Relaxed structures from a DFT study of HCl adsorbed on 4H-SiC(000-1), with one H on each top C atom

They can include metastable forms and reference structures, such as a clean host or a free molecule. Learned potentials proposed many of the starting structures, and made any amorphous part.

A slab (C48ClH25Si48), relaxed in r2SCAN+rVV10 with the first 36 atoms held:
122
Lattice="10.6518 0 0 -5.3259 9.2248 0 0 0 28" pbc="T T F"
H 0 0 5
H 5.326 0 5
H 2.663 1.537 5
H 7.989 1.537 5
H 0 3.075 5
H 5.326 3.075 5
H -2.663 4.612 5
H 2.663 4.612 5
H 0 6.15 5
H 5.326 6.15 5
H -2.663 7.687 5
H 2.663 7.687 5
Si 0 0 6.491
Si 5.326 0 6.491
Si 2.663 1.537 6.491
Si 7.989 1.537 6.491
Si 0 3.075 6.491
Si 5.326 3.075 6.491
Si -2.663 4.612 6.491
Si 2.663 4.612 6.491
Si 0 6.15 6.491
Si 5.326 6.15 6.491
Si -2.663 7.687 6.491
Si 2.663 7.687 6.491
C 3.551 0 7.114
C 8.877 0 7.114
C 0.888 1.537 7.114
C 6.213 1.537 7.114
C -1.775 3.075 7.114
C 3.551 3.075 7.114
C 0.888 4.612 7.114
C 6.213 4.612 7.114
C -1.775 6.15 7.114
C 3.551 6.15 7.114
C -4.438 7.687 7.114
C 0.888 7.687 7.114
Si 3.551 0 9.005
Si 8.877 0 9.005
Si 0.888 1.537 9.005
Si 6.214 1.537 9.004
Si -1.775 3.075 9.005
Si 3.551 3.075 9.005
Si 0.888 4.612 9.004
Si 6.214 4.612 9.005
Si -1.775 6.15 9.005
Si 3.551 6.15 9.005
Si -4.438 7.687 9.005
Si 0.888 7.687 9.005
C 0 -0.001 9.64
C 5.326 0 9.639
C 2.663 1.537 9.64
C 7.989 1.537 9.639
C 0 3.075 9.639
C 5.326 3.075 9.639
C -2.663 4.613 9.64
C 2.663 4.612 9.639
C 0 6.149 9.639
C 5.326 6.15 9.64
C -2.663 7.687 9.64
C 2.664 7.687 9.64
Si 0 0 11.523
Si 5.327 0 11.522
Si 2.663 1.538 11.523
Si 7.988 1.538 11.522
Si 0.001 3.075 11.522
Si 5.326 3.074 11.522
Si -2.663 4.612 11.523
Si 2.663 4.612 11.522
Si 0.001 6.149 11.522
Si 5.326 6.15 11.523
Si -2.663 7.687 11.523
Si 2.663 7.687 11.523
C -0.888 1.538 12.15
C -0.887 7.687 12.15
C 1.775 -0.001 12.156
C 7.102 0 12.153
C 4.439 1.537 12.153
C 1.775 3.075 12.153
C 7.101 3.075 12.153
C -0.887 4.612 12.153
C 4.438 4.612 12.15
C 1.776 6.15 12.153
C -3.551 6.15 12.156
C 4.439 7.687 12.156
Si 1.777 0.003 14.047
Si 7.101 0 14.045
Si -0.889 1.54 14.038
Si 4.439 1.537 14.045
Si 1.776 3.075 14.045
Si 7.101 3.074 14.045
Si -0.887 4.612 14.045
Si 4.437 4.609 14.039
Si -3.549 6.146 14.047
Si 1.775 6.149 14.045
Si -0.884 7.687 14.038
Si 4.435 7.687 14.047
C -0.001 0.002 14.641
C 5.326 -0.001 14.64
C 2.664 1.539 14.643
C 7.99 1.537 14.64
C 0 3.074 14.64
C 5.326 3.075 14.64
C -2.662 4.611 14.643
C 2.664 4.612 14.64
C 5.325 6.147 14.64
C 0 6.15 14.639
C -2.66 7.687 14.64
C 2.662 7.687 14.643
H -0.026 0.044 15.741
H 2.664 1.54 15.744
H 7.993 1.537 15.741
H -0.002 3.071 15.741
H 5.324 3.078 15.741
H -2.662 4.61 15.744
H 2.667 4.612 15.741
H 5.301 6.106 15.74
H -0.002 6.153 15.741
H -2.61 7.687 15.74
H 2.661 7.687 15.744
H -0.002 9.221 15.741
H -4.429 7.694 16.857
Cl -4.431 7.683 18.143

A slab (C48ClH25Si48), relaxed in r2SCAN+rVV10 with the first 36 atoms held:
122
Lattice="10.6518 0 0 -5.3259 9.2248 0 0 0 28" pbc="T T F"
H 0 0 5
H 5.326 0 5
H 2.663 1.537 5
H 7.989 1.537 5
H 0 3.075 5
H 5.326 3.075 5
H -2.663 4.612 5
H 2.663 4.612 5
H 0 6.15 5
H 5.326 6.15 5
H -2.663 7.687 5
H 2.663 7.687 5
Si 0 0 6.491
Si 5.326 0 6.491
Si 2.663 1.537 6.491
Si 7.989 1.537 6.491
Si 0 3.075 6.491
Si 5.326 3.075 6.491
Si -2.663 4.612 6.491
Si 2.663 4.612 6.491
Si 0 6.15 6.491
Si 5.326 6.15 6.491
Si -2.663 7.687 6.491
Si 2.663 7.687 6.491
C 3.551 0 7.114
C 8.877 0 7.114
C 0.888 1.537 7.114
C 6.213 1.537 7.114
C -1.775 3.075 7.114
C 3.551 3.075 7.114
C 0.888 4.612 7.114
C 6.213 4.612 7.114
C -1.775 6.15 7.114
C 3.551 6.15 7.114
C -4.438 7.687 7.114
C 0.888 7.687 7.114
Si 3.551 0 9.005
Si 8.877 0 9.005
Si 0.888 1.537 9.005
Si 6.214 1.537 9.005
Si -1.775 3.075 9.005
Si 3.551 3.075 9.005
Si 0.888 4.612 9.005
Si 6.214 4.612 9.005
Si -1.775 6.15 9.005
Si 3.551 6.15 9.005
Si -4.438 7.687 9.005
Si 0.888 7.687 9.005
C 0 0 9.639
C 5.326 0 9.639
C 2.663 1.537 9.639
C 7.989 1.537 9.639
C 0 3.075 9.639
C 5.326 3.075 9.639
C -2.663 4.612 9.639
C 2.663 4.612 9.639
C 0 6.15 9.639
C 5.326 6.15 9.639
C -2.663 7.687 9.64
C 2.663 7.687 9.639
Si 0 0 11.522
Si 5.326 0 11.523
Si 2.663 1.538 11.522
Si 7.989 1.537 11.523
Si 0 3.075 11.522
Si 5.326 3.075 11.522
Si -2.663 4.612 11.522
Si 2.663 4.613 11.523
Si 5.326 6.15 11.522
Si 0 6.15 11.523
Si -2.662 7.687 11.523
Si 2.663 7.687 11.523
C 1.776 0 12.153
C 7.101 0 12.153
C -0.887 1.538 12.153
C 4.438 1.538 12.152
C 1.775 3.075 12.153
C 7.101 3.075 12.153
C -0.888 4.612 12.152
C 4.439 4.612 12.153
C -3.55 6.15 12.153
C 1.775 6.15 12.153
C -0.887 7.687 12.153
C 4.439 7.687 12.152
Si 1.776 0 14.044
Si 7.102 0 14.045
Si -0.887 1.538 14.044
Si 4.439 1.537 14.041
Si 1.776 3.075 14.044
Si 7.101 3.075 14.044
Si -0.887 4.613 14.041
Si 4.438 4.612 14.044
Si 1.776 6.15 14.044
Si -3.55 6.15 14.044
Si -0.888 7.688 14.044
Si 4.439 7.688 14.041
C 0 0 14.64
C 5.326 0.001 14.64
C 2.664 1.538 14.64
C 7.989 1.538 14.641
C 0 3.076 14.64
C 5.326 3.075 14.64
C -2.662 4.612 14.64
C 2.663 4.613 14.641
C 0 6.149 14.639
C 5.326 6.15 14.64
C -2.663 7.688 14.641
C 2.664 7.688 14.639
H 5.32 0.009 15.74
H 2.666 1.537 15.741
H 7.988 1.536 15.743
H -0.001 3.078 15.741
H 5.325 3.072 15.741
H -2.66 4.613 15.741
H 2.662 4.614 15.743
H -0.005 6.141 15.74
H 5.324 6.152 15.741
H -2.66 7.688 15.743
H 2.674 7.687 15.74
H 5.324 9.223 15.741
Cl 0.883 7.693 18.105
H 0.903 7.719 19.384

A slab (C48ClH25Si48), relaxed in r2SCAN+rVV10 with the first 36 atoms held:
122
Lattice="10.6518 0 0 -5.3259 9.2248 0 0 0 28" pbc="T T F"
H 0 0 5
H 5.326 0 5
H 2.663 1.537 5
H 7.989 1.537 5
H 0 3.075 5
H 5.326 3.075 5
H -2.663 4.612 5
H 2.663 4.612 5
H 0 6.15 5
H 5.326 6.15 5
H -2.663 7.687 5
H 2.663 7.687 5
Si 0 0 6.491
Si 5.326 0 6.491
Si 2.663 1.537 6.491
Si 7.989 1.537 6.491
Si 0 3.075 6.491
Si 5.326 3.075 6.491
Si -2.663 4.612 6.491
Si 2.663 4.612 6.491
Si 0 6.15 6.491
Si 5.326 6.15 6.491
Si -2.663 7.687 6.491
Si 2.663 7.687 6.491
C 3.551 0 7.114
C 8.877 0 7.114
C 0.888 1.537 7.114
C 6.213 1.537 7.114
C -1.775 3.075 7.114
C 3.551 3.075 7.114
C 0.888 4.612 7.114
C 6.213 4.612 7.114
C -1.775 6.15 7.114
C 3.551 6.15 7.114
C -4.438 7.687 7.114
C 0.888 7.687 7.114
Si 3.551 0 9.005
Si 8.877 0 9.005
Si 0.888 1.537 9.005
Si 6.214 1.537 9.005
Si -1.775 3.075 9.005
Si 3.551 3.075 9.005
Si 0.888 4.612 9.005
Si 6.214 4.612 9.005
Si -1.775 6.15 9.005
Si 3.551 6.15 9.005
Si -4.438 7.687 9.005
Si 0.888 7.687 9.005
C 0 0 9.639
C 5.326 0 9.639
C 2.663 1.537 9.639
C 7.989 1.537 9.639
C 0 3.075 9.64
C 5.326 3.075 9.639
C -2.663 4.612 9.639
C 2.663 4.612 9.639
C 0 6.15 9.639
C 5.326 6.15 9.639
C -2.663 7.687 9.639
C 2.663 7.687 9.639
Si 0 0 11.523
Si 5.326 0 11.523
Si 2.663 1.537 11.523
Si 7.989 1.537 11.522
Si 0 3.075 11.523
Si 5.326 3.075 11.523
Si -2.663 4.612 11.523
Si 2.663 4.612 11.523
Si 0 6.15 11.523
Si 5.326 6.15 11.523
Si -2.663 7.688 11.523
Si 2.663 7.687 11.523
C 1.775 0 12.153
C 7.101 0 12.153
C -0.888 1.537 12.153
C 4.438 1.537 12.153
C 1.775 3.075 12.153
C 7.101 3.075 12.152
C -0.888 4.612 12.154
C 4.438 4.612 12.153
C 1.775 6.15 12.152
C -3.551 6.15 12.153
C -0.888 7.688 12.153
C 4.438 7.687 12.153
Si 1.775 0 14.044
Si 7.101 0 14.044
Si -0.888 1.538 14.044
Si 4.438 1.538 14.044
Si 1.775 3.075 14.044
Si 7.101 3.075 14.043
Si -0.888 4.612 14.046
Si 4.438 4.612 14.044
Si 1.775 6.15 14.043
Si -3.551 6.15 14.043
Si -0.888 7.687 14.043
Si 4.438 7.687 14.044
C 0 0 14.641
C 5.326 0 14.641
C 2.663 1.538 14.641
C 7.989 1.538 14.641
C 0 3.074 14.64
C 5.326 3.075 14.641
C 2.663 4.612 14.641
C 7.988 4.612 14.64
C 5.326 6.15 14.641
C 0 6.151 14.64
C -2.663 7.687 14.641
C 2.663 7.687 14.641
H -0.001 0.001 15.742
H 2.662 1.538 15.742
H 7.99 1.541 15.742
H 0.003 3.07 15.741
H 5.328 3.075 15.742
H 2.659 4.613 15.742
H 7.977 4.611 15.74
H 5.327 6.15 15.742
H 0.007 6.159 15.74
H -2.661 7.684 15.742
H 2.662 7.686 15.742
H -0.001 9.223 15.742
Cl -0.96 4.707 18.117
H -0.863 4.588 19.387
